Relaxed structures from a DFT study of Fe on Al's site at the I1 stacking fault on (0001) in AlN (P63mc)

They can include metastable forms and reference structures, such as a clean host or a free molecule. Learned potentials proposed many of the starting structures, and made any amorphous part.

A guest at one site (Al131FeN132, net moment 5 μB), relaxed in r2SCAN:
264
Lattice="9.3213 -5.3817 0 0 10.7633 0 -1.5536 0.8969 27.4203" pbc="T T T"
N 4.661 -2.691 1.884
N 7.768 -2.691 1.884
N 3.112 -0.003 1.891
N 6.215 0 1.884
N 1.554 2.697 1.891
N 4.66 2.691 1.884
N 7.767 2.691 1.884
N 0 5.383 1.884
N 3.107 5.383 1.884
N 6.213 5.382 1.884
N 1.554 8.073 1.884
N -0.005 10.761 1.891
Al 7.766 -4.484 2.479
Al 6.214 -1.794 2.477
Al 1.554 0.897 2.47
Al 4.663 0.897 2.479
Al 7.768 0.897 2.477
Al -0.001 3.59 2.479
Al 3.109 3.59 2.479
Al 6.214 3.588 2.477
Al 1.554 6.279 2.477
Al 4.661 6.279 2.477
Al -0.001 8.968 2.479
Al 3.108 8.968 2.479
N 7.767 -4.484 4.376
N 3.107 -1.795 4.376
N 6.214 -1.794 4.375
N 1.554 0.897 4.372
N 4.662 0.898 4.376
N 7.768 0.897 4.375
N -0.001 3.589 4.376
N 3.108 3.589 4.376
N 6.214 3.588 4.375
N 1.554 6.279 4.375
N 4.661 6.279 4.375
N 0 8.968 4.376
Al 4.661 -2.691 4.967
Al 7.767 -2.69 4.968
Al 0 0 4.965
Al 3.107 0 4.965
Al 6.215 0 4.967
Al 1.554 2.691 4.965
Al 4.661 2.691 4.968
Al 7.768 2.691 4.967
Al 0 5.382 4.967
Al 3.107 5.382 4.967
Al 6.214 5.382 4.967
Al 1.554 8.072 4.968
N 4.661 -2.691 6.865
N 7.768 -2.691 6.865
N 0 0 6.863
N 3.107 0 6.863
N 6.214 0 6.865
N 1.554 2.691 6.863
N 4.661 2.691 6.865
N 7.768 2.691 6.865
N 0 5.382 6.865
N 3.107 5.382 6.865
N 6.214 5.382 6.865
N 1.554 8.073 6.865
Al 7.768 -4.485 7.456
Al 3.107 -1.793 7.456
Al 6.214 -1.794 7.457
Al 1.554 0.897 7.456
Al 4.661 0.897 7.456
Al 7.768 0.897 7.457
Al 0 3.588 7.456
Al 3.107 3.588 7.456
Al 6.214 3.588 7.457
Al 1.554 6.279 7.457
Al 4.661 6.279 7.457
Al 0 8.97 7.456
N 7.768 -4.485 9.354
N 3.107 -1.794 9.354
N 6.214 -1.794 9.354
N 1.554 0.897 9.354
N 4.661 0.897 9.354
N 7.768 0.897 9.354
N 0 3.588 9.354
N 3.107 3.588 9.354
N 6.214 3.588 9.354
N 1.554 6.279 9.354
N 4.661 6.279 9.354
N 0 8.97 9.354
Al 4.661 -2.691 9.946
Al 7.768 -2.691 9.946
Al 0 0 9.946
Al 3.107 0 9.946
Al 6.214 0 9.946
Al 1.554 2.691 9.946
Al 4.661 2.691 9.946
Al 7.768 2.691 9.946
Al 0 5.382 9.946
Al 3.107 5.382 9.946
Al 6.214 5.382 9.946
Al 1.554 8.073 9.946
N 4.661 -2.691 11.844
N 7.768 -2.691 11.844
N 0 0 11.844
N 3.107 0 11.844
N 6.214 0 11.844
N 1.554 2.691 11.844
N 4.661 2.691 11.844
N 7.768 2.691 11.844
N 0 5.382 11.844
N 3.107 5.382 11.844
N 6.214 5.382 11.844
N 1.554 8.073 11.844
Al 7.768 -4.484 12.436
Al 3.107 -1.794 12.436
Al 6.214 -1.794 12.436
Al 1.554 0.897 12.436
Al 4.661 0.897 12.436
Al 7.768 0.897 12.436
Al 0 3.588 12.436
Al 3.107 3.588 12.436
Al 6.214 3.588 12.435
Al 1.554 6.279 12.435
Al 4.661 6.279 12.436
Al 0 8.97 12.436
N 7.768 -4.484 14.346
N 3.107 -1.794 14.346
N 6.214 -1.794 14.346
N 1.554 0.897 14.346
N 4.661 0.897 14.346
N 7.768 0.897 14.346
N 0 3.588 14.346
N 3.107 3.588 14.346
N 6.214 3.588 14.346
N 1.554 6.279 14.346
N 4.661 6.279 14.346
N 0 8.97 14.346
Al 4.661 -0.897 14.949
Al 6.214 1.794 14.95
Al 4.661 4.485 14.949
Al 0 7.176 14.949
Al 3.107 7.176 14.95
Al 6.214 -3.588 14.95
Al 1.554 -0.897 14.95
Al 7.768 -0.897 14.95
Al 0 1.794 14.95
Al 3.107 1.794 14.95
Al 1.554 4.485 14.95
Al 7.768 4.485 14.95
N 6.214 -3.588 16.847
N 1.554 -0.897 16.847
N 4.661 -0.897 16.846
N 7.768 -0.897 16.847
N 0 1.794 16.848
N 3.107 1.794 16.847
N 6.214 1.794 16.847
N 1.554 4.485 16.847
N 4.661 4.485 16.846
N 7.768 4.485 16.847
N 0 7.176 16.846
N 3.107 7.176 16.847
Al 7.768 -4.485 17.439
Al 3.108 -1.794 17.438
Al 6.214 -1.793 17.438
Al 1.554 0.897 17.439
Al 4.661 0.897 17.438
Al 7.768 0.898 17.438
Al 0 3.588 17.439
Al 3.108 3.588 17.438
Al 6.214 3.588 17.438
Al 1.554 6.279 17.438
Al 4.66 6.279 17.438
Al 0 8.969 17.438
N 7.767 -4.485 19.338
N 3.108 -1.794 19.336
N 6.213 -1.793 19.335
N 1.554 0.897 19.338
N 4.661 0.897 19.336
N 7.768 0.898 19.336
N 0 3.588 19.338
N 3.108 3.589 19.335
N 6.213 3.588 19.336
N 1.554 6.28 19.336
N 4.66 6.278 19.336
N 0 8.968 19.335
Al 6.212 -3.586 19.926
Al 4.66 -0.896 19.93
Al 7.766 -0.896 19.926
Al 0 1.794 19.928
Al 3.109 1.795 19.926
Al 6.214 1.794 19.929
Al 1.556 4.486 19.926
Al 4.661 4.485 19.93
Al 7.768 4.483 19.926
Al 0 7.175 19.93
Al 3.107 7.176 19.929
Al 1.554 9.864 19.926
N 6.211 -3.585 21.823
N 4.66 -0.896 21.828
N 7.764 -0.895 21.823
N 0 1.794 21.83
N 3.111 1.797 21.823
N 6.214 1.794 21.827
N 1.557 4.487 21.823
N 4.662 4.486 21.828
N 7.768 4.481 21.823
N 0 7.174 21.828
N 3.107 7.176 21.827
N 1.553 9.862 21.823
Al 3.107 -1.795 22.421
Al 6.214 -1.793 22.419
Al 1.559 0.894 22.409
Al 4.661 0.898 22.421
Al 7.767 0.898 22.421
Al 0 3.595 22.409
Al 3.108 3.588 22.419
Al 6.214 3.587 22.421
Al 1.554 6.279 22.421
Al 4.66 6.279 22.421
Al 7.762 6.275 22.409
Al 0 8.969 22.419
N 6.214 -1.793 24.32
N 1.61 0.865 24.298
N 4.669 0.896 24.32
N 7.765 0.904 24.32
N 3.108 3.588 24.32
N 6.21 3.582 24.32
N 0 3.653 24.298
N 7.712 6.247 24.298
N 1.557 6.286 24.32
N 4.653 6.278 24.32
N 0 8.969 24.32
N 3.112 8.963 24.32
Al 4.66 -0.896 24.912
Al 7.76 -0.887 24.915
Fe 0 1.794 24.909
Al 3.12 1.796 24.915
Al 6.214 1.794 24.915
Al 1.562 4.495 24.915
Al 4.662 4.486 24.912
Al 7.763 4.473 24.915
Al 0 7.175 24.912
Al 3.107 7.176 24.915
Al 6.201 7.178 24.915
Al 1.558 9.854 24.915
N 1.555 -0.898 26.813
N 4.661 -0.897 26.812
N 7.767 -0.895 26.813
N 3.109 1.794 26.813
N 6.214 1.794 26.814
N 1.554 4.487 26.813
N 4.66 4.485 26.812
N 7.766 4.483 26.813
N 0 7.176 26.812
N 3.107 7.176 26.814
N 6.212 7.175 26.813
N 0 1.794 26.875
Al 3.109 -1.795 27.406
Al 6.215 -1.794 27.406
Al 1.564 0.891 27.415
Al 4.663 0.896 27.406
Al 0 3.599 27.415
Al 3.107 3.588 27.406
Al 6.212 3.587 27.406
Al -1.554 6.281 27.406
Al 1.554 6.281 27.406
Al 4.659 6.278 27.406
Al 7.758 6.273 27.415
Al 0 8.97 27.406

A guest at one site (Al131FeN132, net moment 5 μB), relaxed in r2SCAN:
264
Lattice="9.3213 -5.3817 0 0 10.7633 0 -1.5536 0.8969 27.4203" pbc="T T T"
N 4.661 -2.69 1.88
N 7.768 -2.69 1.88
N 0.001 0.001 1.881
N 3.108 0.001 1.881
N 6.215 0.001 1.88
N 1.554 2.691 1.881
N 4.661 2.691 1.88
N 7.768 2.691 1.88
N 0.001 5.382 1.88
N 3.108 5.382 1.88
N 6.215 5.382 1.88
N 1.554 8.073 1.88
Al 7.768 -4.484 2.472
Al 3.108 -1.793 2.472
Al 6.215 -1.793 2.472
Al 1.554 0.897 2.473
Al 4.661 0.897 2.472
Al 7.768 0.897 2.472
Al 0.001 3.588 2.472
Al 3.108 3.588 2.472
Al 6.215 3.588 2.472
Al 1.554 6.279 2.472
Al 4.661 6.279 2.472
Al 0.001 8.97 2.472
N 7.768 -4.484 4.37
N 3.108 -1.793 4.37
N 6.215 -1.793 4.369
N 1.554 0.897 4.371
N 4.661 0.897 4.37
N 7.768 0.897 4.369
N 0.001 3.588 4.37
N 3.108 3.588 4.37
N 6.215 3.588 4.369
N 1.554 6.279 4.369
N 4.661 6.279 4.369
N 0 8.97 4.37
Al 4.662 -2.691 4.961
Al 7.768 -2.69 4.961
Al 0 0 4.962
Al 3.108 0 4.962
Al 6.215 0 4.961
Al 1.554 2.691 4.962
Al 4.662 2.692 4.961
Al 7.768 2.691 4.961
Al 0.001 5.383 4.961
Al 3.108 5.383 4.961
Al 6.214 5.382 4.961
Al 1.554 8.072 4.961
N 4.662 -2.691 6.859
N 7.767 -2.69 6.858
N 0 0 6.861
N 3.108 0 6.861
N 6.215 0 6.859
N 1.554 2.691 6.861
N 4.662 2.692 6.858
N 7.768 2.691 6.859
N 0.001 5.383 6.859
N 3.108 5.383 6.859
N 6.214 5.382 6.859
N 1.554 8.072 6.858
Al 7.766 -4.483 7.45
Al 4.663 0.898 7.45
Al -0.001 3.589 7.45
Al 3.11 3.589 7.45
Al 0.001 8.968 7.449
Al 3.108 8.968 7.45
Al 6.214 -1.793 7.453
Al 1.554 0.897 7.451
Al 7.768 0.897 7.452
Al 6.215 3.588 7.453
Al 1.554 6.278 7.453
Al 4.661 6.279 7.452
N 7.765 -4.482 9.346
N 4.664 0.899 9.346
N 7.768 0.897 9.35
N -0.003 3.589 9.346
N 3.111 3.589 9.346
N 4.661 6.279 9.35
N 0.001 8.966 9.346
N 3.107 8.966 9.346
N 6.213 -1.793 9.351
N 1.554 0.897 9.353
N 6.216 3.589 9.351
N 1.554 6.277 9.351
Al 4.661 -2.692 9.944
Al 7.767 -2.69 9.942
Al 3.113 -0.003 9.932
Al 6.215 0.001 9.944
Al 1.554 2.697 9.932
Al 4.662 2.692 9.942
Al 7.769 2.69 9.944
Al 0 5.382 9.944
Al 3.109 5.382 9.944
Al 6.214 5.382 9.944
Al 1.554 8.072 9.942
Al -0.005 10.76 9.932
N 7.767 -2.69 11.842
N 3.161 -0.031 11.824
N 6.222 0 11.843
N 4.662 2.692 11.842
N 7.764 2.685 11.843
N 1.554 2.752 11.824
N -0.003 5.388 11.843
N 3.111 5.388 11.843
N 6.208 5.381 11.843
N 1.554 8.071 11.842
N 4.665 8.067 11.843
N -0.053 10.733 11.824
Al 6.213 -1.793 12.436
Fe 1.554 0.897 12.441
Al 4.674 0.901 12.439
Al 7.768 0.897 12.438
Al -0.009 3.597 12.439
Al 3.117 3.597 12.439
Al 6.216 3.589 12.436
Al 1.554 6.277 12.436
Al 4.661 6.279 12.438
Al 7.755 6.282 12.439
Al -0.003 8.957 12.439
Al 3.111 8.957 12.439
N 7.766 -4.483 14.35
N 6.213 -1.793 14.348
N 4.663 0.898 14.35
N 7.768 0.897 14.35
N -0.002 3.589 14.35
N 3.11 3.589 14.35
N 6.216 3.589 14.348
N 1.554 6.277 14.348
N 4.661 6.279 14.35
N 0 8.967 14.35
N 3.108 8.967 14.35
N 1.554 0.897 14.42
Al 6.213 -3.586 14.955
Al 4.66 -0.896 14.954
Al 7.766 -0.896 14.955
Al -0.009 1.799 14.962
Al 3.117 1.799 14.962
Al 6.217 1.795 14.955
Al 1.554 4.484 14.954
Al 4.663 4.486 14.955
Al 7.769 4.486 14.954
Al 0 7.173 14.955
Al 3.108 7.173 14.955
Al 1.554 9.856 14.962
N 6.214 -3.587 16.852
N 4.661 -0.896 16.852
N 7.767 -0.896 16.852
N -0.005 1.798 16.859
N 3.113 1.798 16.859
N 6.216 1.795 16.852
N 1.554 4.484 16.852
N 4.662 4.486 16.852
N 7.769 4.485 16.852
N 0 7.175 16.852
N 3.108 7.175 16.852
N 1.554 9.86 16.86
Al 7.766 -4.484 17.447
Al 3.109 -1.795 17.447
Al 6.214 -1.793 17.444
Al 1.554 0.897 17.437
Al 4.663 0.897 17.447
Al 7.768 0.897 17.445
Al -0.001 3.59 17.447
Al 3.109 3.59 17.447
Al 6.215 3.588 17.444
Al 1.554 6.278 17.444
Al 4.661 6.279 17.445
Al -0.001 8.968 17.447
N 7.767 -4.485 19.344
N 3.109 -1.794 19.344
N 6.215 -1.793 19.342
N 1.554 0.897 19.339
N 4.662 0.897 19.344
N 7.768 0.897 19.342
N 0 3.59 19.344
N 3.108 3.59 19.344
N 6.214 3.588 19.342
N 1.554 6.279 19.342
N 4.661 6.279 19.342
N -0.001 8.969 19.344
Al 6.214 -3.587 19.935
Al 1.554 -0.896 19.932
Al 4.662 -0.897 19.935
Al 7.768 -0.896 19.935
Al 0.001 1.794 19.932
Al 3.107 1.794 19.932
Al 6.215 1.795 19.935
Al 1.554 4.486 19.935
Al 4.661 4.485 19.935
Al 7.768 4.485 19.935
Al 0 7.176 19.935
Al 3.108 7.176 19.935
N 6.214 -3.587 21.833
N 1.554 -0.896 21.831
N 4.661 -0.896 21.833
N 7.768 -0.896 21.833
N 0.001 1.794 21.831
N 3.107 1.794 21.831
N 6.215 1.795 21.833
N 1.554 4.486 21.833
N 4.661 4.485 21.833
N 7.768 4.485 21.833
N 0.001 7.176 21.833
N 3.108 7.176 21.833
Al 7.768 -4.484 22.423
Al 3.107 -1.793 22.423
Al 6.215 -1.793 22.425
Al 1.554 0.898 22.423
Al 4.661 0.898 22.424
Al 7.768 0.898 22.424
Al 0 3.588 22.423
Al 3.108 3.588 22.423
Al 6.215 3.588 22.425
Al 1.554 6.279 22.425
Al 4.661 6.279 22.424
Al 0.001 8.97 22.423
N 7.768 -4.484 24.321
N 3.107 -1.793 24.322
N 6.215 -1.793 24.322
N 1.554 0.898 24.321
N 4.661 0.898 24.322
N 7.768 0.898 24.322
N 0 3.588 24.321
N 3.108 3.588 24.321
N 6.215 3.588 24.322
N 1.554 6.279 24.322
N 4.661 6.279 24.322
N 0.001 8.97 24.321
Al 6.215 -3.587 24.914
Al 1.554 -0.896 24.913
Al 4.661 -0.896 24.913
Al 7.768 -0.896 24.913
Al 0.001 1.794 24.913
Al 3.107 1.794 24.913
Al 6.215 1.794 24.913
Al 1.554 4.485 24.913
Al 4.661 4.485 24.913
Al 7.768 4.485 24.913
Al 0.001 7.176 24.913
Al 3.108 7.176 24.913
N 6.215 -3.587 26.811
N 1.554 -0.896 26.811
N 4.661 -0.896 26.811
N 7.768 -0.896 26.811
N 0.001 1.794 26.811
N 3.108 1.794 26.811
N 6.215 1.794 26.811
N 1.554 4.485 26.811
N 4.661 4.485 26.811
N 7.768 4.485 26.811
N 0.001 7.176 26.811
N 3.108 7.176 26.811
Al 3.108 -1.793 27.403
Al 6.215 -1.793 27.403
Al -1.553 0.898 27.403
Al 1.554 0.898 27.403
Al 4.661 0.898 27.403
Al 0.001 3.588 27.403
Al 3.108 3.588 27.403
Al 6.215 3.588 27.403
Al -1.553 6.279 27.403
Al 1.554 6.279 27.403
Al 4.661 6.279 27.403
Al 0.001 8.97 27.403

A guest at one site (Al131FeN132, net moment 5 μB), relaxed in r2SCAN:
264
Lattice="9.3213 -5.3817 0 0 10.7633 0 -1.5536 0.8969 27.4203" pbc="T T T"
N 4.661 -2.691 1.882
N 7.768 -2.691 1.882
N 0.001 0 1.882
N 3.108 0 1.881
N 6.215 0 1.882
N 1.554 2.69 1.882
N 4.661 2.69 1.881
N 7.768 2.691 1.882
N 0.001 5.381 1.882
N 3.108 5.381 1.882
N 6.215 5.381 1.882
N 1.554 8.072 1.881
Al 7.768 -4.485 2.474
Al 3.108 -1.794 2.473
Al 6.215 -1.794 2.473
Al 1.554 0.897 2.474
Al 4.661 0.897 2.473
Al 7.768 0.897 2.473
Al 0.001 3.587 2.474
Al 3.108 3.587 2.473
Al 6.215 3.587 2.473
Al 1.554 6.278 2.473
Al 4.661 6.278 2.473
Al 0.001 8.969 2.473
N 7.768 -4.485 4.371
N 3.108 -1.794 4.371
N 6.215 -1.794 4.371
N 1.554 0.897 4.371
N 4.661 0.896 4.371
N 7.768 0.897 4.371
N 0.001 3.587 4.371
N 3.108 3.587 4.371
N 6.215 3.587 4.371
N 1.554 6.278 4.371
N 4.661 6.278 4.371
N 0.001 8.969 4.371
Al 4.661 -2.691 4.963
Al 7.768 -2.691 4.963
Al 0.001 0 4.963
Al 3.108 0 4.963
Al 6.215 0 4.963
Al 1.554 2.69 4.963
Al 4.661 2.69 4.963
Al 7.768 2.691 4.963
Al 0.001 5.381 4.963
Al 3.108 5.381 4.963
Al 6.215 5.381 4.963
Al 1.554 8.072 4.963
N 4.661 -2.691 6.86
N 7.768 -2.691 6.861
N 0.001 0 6.861
N 3.108 -0.001 6.861
N 6.215 -0.001 6.86
N 1.554 2.69 6.861
N 4.661 2.69 6.86
N 7.768 2.691 6.86
N 0.001 5.381 6.861
N 3.108 5.381 6.86
N 6.215 5.381 6.861
N 1.554 8.072 6.86
Al 7.768 -4.485 7.453
Al 3.108 -1.795 7.452
Al 6.214 -1.794 7.453
Al 1.554 0.896 7.453
Al 4.662 0.897 7.452
Al 7.768 0.897 7.452
Al 0.001 3.588 7.453
Al 3.108 3.588 7.453
Al 6.215 3.587 7.452
Al 1.555 6.279 7.452
Al 4.661 6.278 7.452
Al 0.001 8.969 7.453
N 4.663 0.897 9.35
N 7.767 0.897 9.35
N 6.214 3.586 9.35
N 1.555 6.279 9.35
N 4.66 6.278 9.35
N 3.108 8.968 9.35
N 7.768 -4.486 9.351
N 6.214 -1.794 9.351
N 1.555 0.896 9.351
N 0.001 3.588 9.351
N 3.108 3.588 9.351
N 0.001 8.968 9.351
Al 4.661 -2.692 9.944
Al 7.768 -2.691 9.941
Al 3.11 -0.002 9.94
Al 6.215 0 9.944
Al 1.555 2.691 9.941
Al 4.661 2.69 9.944
Al 7.768 2.691 9.944
Al 0.001 5.384 9.94
Al 3.107 5.381 9.944
Al 6.212 5.38 9.94
Al 1.555 8.072 9.944
Al 0.001 10.762 9.941
N 4.663 -2.693 11.842
N 7.768 -2.691 11.84
N 0.001 -0.001 11.84
N 3.113 -0.004 11.835
N 6.217 -0.001 11.842
N 1.554 2.69 11.84
N 4.66 2.689 11.842
N 7.768 2.692 11.842
N 0.001 5.388 11.835
N 3.106 5.381 11.842
N 6.209 5.378 11.835
N 1.555 8.074 11.842
Al 3.11 -1.795 12.435
Al 6.216 -1.795 12.436
Al 1.558 0.894 12.422
Al 4.663 0.895 12.435
Al 7.769 0.898 12.435
Al 0.001 3.592 12.422
Al 3.107 3.587 12.436
Al 6.213 3.587 12.435
Al 1.554 6.28 12.435
Al 4.66 6.277 12.435
Al 7.764 6.276 12.422
Al 0.001 8.97 12.436
N 6.214 -1.794 14.348
N 1.608 0.865 14.325
N 4.669 0.895 14.347
N 7.766 0.904 14.347
N 0.001 3.649 14.325
N 3.108 3.587 14.348
N 6.21 3.582 14.347
N 7.715 6.247 14.325
N 1.556 6.285 14.347
N 4.654 6.276 14.347
N 0.001 8.968 14.348
N 3.113 8.963 14.347
Fe 0.001 1.793 14.943
Al 4.661 -0.897 14.952
Al 7.76 -0.887 14.953
Al 3.12 1.795 14.953
Al 6.215 1.793 14.953
Al 1.562 4.494 14.953
Al 4.662 4.484 14.952
Al 7.764 4.472 14.953
Al 0.001 7.174 14.952
Al 3.108 7.175 14.953
Al 6.202 7.177 14.953
Al 1.559 9.854 14.953
N 1.556 -0.899 16.851
N 4.662 -0.898 16.851
N 7.768 -0.895 16.851
N 0.001 1.793 16.911
N 3.11 1.793 16.851
N 6.215 1.793 16.852
N 1.555 4.486 16.851
N 4.661 4.484 16.851
N 7.767 4.483 16.851
N 0.001 7.176 16.851
N 3.108 7.175 16.852
N 6.213 7.174 16.851
Al 3.109 -1.796 17.444
Al 6.216 -1.795 17.444
Al 4.663 0.896 17.444
Al 7.768 0.898 17.444
Al 3.107 3.587 17.444
Al 6.213 3.586 17.444
Al 1.554 6.28 17.444
Al 4.66 6.277 17.444
Al 0.001 8.97 17.444
Al 1.563 0.891 17.451
Al 0.001 3.598 17.451
Al 7.759 6.273 17.451
N 3.108 -1.795 19.342
N 6.215 -1.795 19.342
N 1.559 0.894 19.348
N 4.662 0.896 19.342
N 7.768 0.897 19.342
N 0.001 3.593 19.348
N 3.107 3.587 19.342
N 6.214 3.587 19.342
N 1.554 6.279 19.342
N 4.66 6.278 19.342
N 7.763 6.275 19.348
N 0.001 8.969 19.342
Al 6.213 -3.588 19.937
Al 4.662 -0.898 19.935
Al 7.767 -0.896 19.937
Al 0.001 1.793 19.928
Al 3.11 1.794 19.937
Al 6.215 1.793 19.935
Al 1.555 4.486 19.937
Al 4.661 4.484 19.935
Al 7.768 4.482 19.937
Al 0.001 7.175 19.935
Al 3.108 7.175 19.935
Al 1.555 9.864 19.937
N 6.214 -3.588 21.834
N 4.661 -0.897 21.833
N 7.767 -0.897 21.834
N 0.001 1.793 21.83
N 3.109 1.794 21.834
N 6.215 1.793 21.833
N 1.555 4.485 21.834
N 4.662 4.484 21.833
N 7.768 4.483 21.834
N 0.001 7.175 21.833
N 3.108 7.175 21.833
N 1.554 9.865 21.834
Al 7.769 -4.485 22.423
Al 3.108 -1.794 22.425
Al 6.214 -1.794 22.426
Al 1.554 0.897 22.423
Al 4.662 0.896 22.425
Al 7.768 0.897 22.425
Al 0.001 3.587 22.423
Al 3.108 3.588 22.426
Al 6.215 3.587 22.425
Al 1.554 6.279 22.425
Al 4.661 6.278 22.425
Al 0.001 8.968 22.426
N 7.769 -4.485 24.322
N 3.108 -1.794 24.323
N 6.215 -1.794 24.323
N 1.554 0.897 24.322
N 4.662 0.896 24.323
N 7.768 0.897 24.323
N 0.001 3.587 24.322
N 3.108 3.588 24.323
N 6.215 3.587 24.323
N 1.554 6.278 24.323
N 4.661 6.278 24.323
N 0.001 8.969 24.323
Al 6.215 -3.588 24.914
Al 1.554 -0.897 24.914
Al 4.661 -0.897 24.915
Al 7.769 -0.897 24.914
Al 0.001 1.794 24.914
Al 3.108 1.793 24.914
Al 6.215 1.794 24.915
Al 1.554 4.484 24.914
Al 4.661 4.484 24.915
Al 7.768 4.485 24.914
Al 0.001 7.175 24.915
Al 3.108 7.175 24.915
N 6.215 -3.588 26.812
N 1.554 -0.897 26.812
N 4.661 -0.897 26.813
N 7.768 -0.897 26.812
N 0.001 1.794 26.812
N 3.108 1.793 26.812
N 6.215 1.794 26.813
N 1.554 4.484 26.812
N 4.661 4.484 26.813
N 7.768 4.485 26.812
N 0.001 7.175 26.813
N 3.108 7.175 26.813
Al 3.108 -1.794 27.404
Al 6.215 -1.794 27.404
Al -1.553 0.897 27.404
Al 1.554 0.897 27.404
Al 4.661 0.897 27.404
Al 0.001 3.587 27.404
Al 3.108 3.587 27.404
Al 6.215 3.588 27.404
Al -1.553 6.278 27.404
Al 1.554 6.278 27.404
Al 4.661 6.278 27.404
Al 0.001 8.969 27.404
